Relaxed structures from a DFT study of gaseous Si(NH2)(NMe2); name: amido(dimethylamido)silicon

They can include metastable forms and fragments. An ion may have rearranged or come apart. Learned potentials proposed many of the starting structures.

The neutral form of Si(NH2)(NMe2) (2 C, 8 H, 2 N and 1 Si atoms, singlet), relaxed in ωB97X-D3(BJ):
13
pbc="F F F"
Si 0.016 1.714 -0.087
N 1.268 1.63 -1.264
H 1.746 0.827 -1.642
H 1.626 2.493 -1.645
C -1.293 -0.231 1.29
N -0.3 0.059 0.267
C 0.288 -1.143 -0.29
H -0.85 -0.793 2.133
H -2.127 -0.832 0.882
H -1.709 0.708 1.687
H -0.493 -1.811 -0.698
H 0.981 -0.91 -1.109
H 0.846 -1.711 0.477

The cation of Si(NH2)(NMe2) (2 C, 8 H, 2 N and 1 Si atoms, charge +1, doublet), relaxed in ωB97X-D3(BJ):
13
pbc="F F F"
Si 1.269 -0.522 0.66
N 2.212 -1.154 -0.55
H 2.16 -0.862 -1.52
H 3.007 -1.75 -0.358
C -0.878 1.02 1.31
N -0.19 0.17 0.324
C -0.955 -0.105 -0.903
H -1.084 2.004 0.862
H -0.251 1.163 2.202
H -1.827 0.553 1.613
H -1.932 -0.538 -0.639
H -1.111 0.835 -1.453
H -0.42 -0.815 -1.548
